Relaxed point defects in Mg3SbN (Pm-3m)

Each is one defect in a periodic cell, named by the atoms that it adds and removes. Nearby atoms may have rearranged, and its site needn't be the most stable one. Unless it was free, the lattice is the bulk crystal's, which may come from another functional.

One N vacancy (Mg36N11Sb12), relaxed in r2SCAN:
59
Lattice="4.3439 8.6879 4.3439 4.3439 4.3439 -8.6879 -13.0318 0 13.0318" pbc="T T T"
Sb 4.364 8.667 -4.365
Sb -0.001 4.345 -4.341
Mg 2.173 4.35 -2.186
Mg 0.008 6.5 -2.176
N 2.173 6.516 -2.173
Mg 4.338 6.515 -2.157
Mg 2.186 8.682 -2.173
Mg 4.353 10.859 -2.17
N 6.518 10.86 -2.174
Sb -4.341 4.345 -0.001
Sb 0.03 4.323 0.03
Mg -2.176 6.5 0.008
Mg 2.176 6.532 -0.008
Sb 4.341 8.687 0.001
Mg 2.188 10.859 0.001
Mg 6.514 10.861 -0.009
N -2.204 2.177 2.178
Mg -0.093 2.174 2.179
Mg -2.186 4.35 2.173
Mg 2.172 4.439 2.172
N -2.173 6.516 2.173
Mg -0.008 6.532 2.176
N 2.174 6.558 2.174
Mg -2.173 8.682 2.186
Mg 2.172 8.702 2.172
Mg 0.001 10.859 2.188
N 2.172 10.86 2.172
Mg 4.343 10.861 2.156
Mg 2.172 13.017 2.172
Mg -2.157 6.515 4.338
Sb 0.001 8.687 4.341
Mg 2.156 10.861 4.343
Mg -2.187 2.173 4.35
Sb -8.658 4.371 4.374
Sb -4.364 4.365 4.365
Mg 2.165 6.531 4.353
Sb -4.365 8.667 4.364
Mg -2.17 10.859 4.353
N -6.518 2.13 6.514
Mg -6.516 4.249 6.516
Mg -4.251 6.514 6.509
N -2.139 6.511 6.51
Mg -2.154 8.691 6.51
Mg 2.154 8.685 6.522
N -2.174 10.86 6.518
Mg -0.009 10.861 6.514
Sb -8.666 4.365 8.668
Sb -4.374 4.365 8.657
Sb -4.374 8.661 8.658
Mg -2.165 10.844 8.679
Mg -6.523 6.514 8.781
N -10.854 2.177 10.827
Mg -8.682 2.173 10.845
N -6.522 6.511 10.892
Mg -6.522 8.691 10.877
Mg -4.353 10.844 10.866
Mg -10.853 2.174 12.939
Mg -8.679 6.531 15.197
Mg -6.51 8.685 15.186
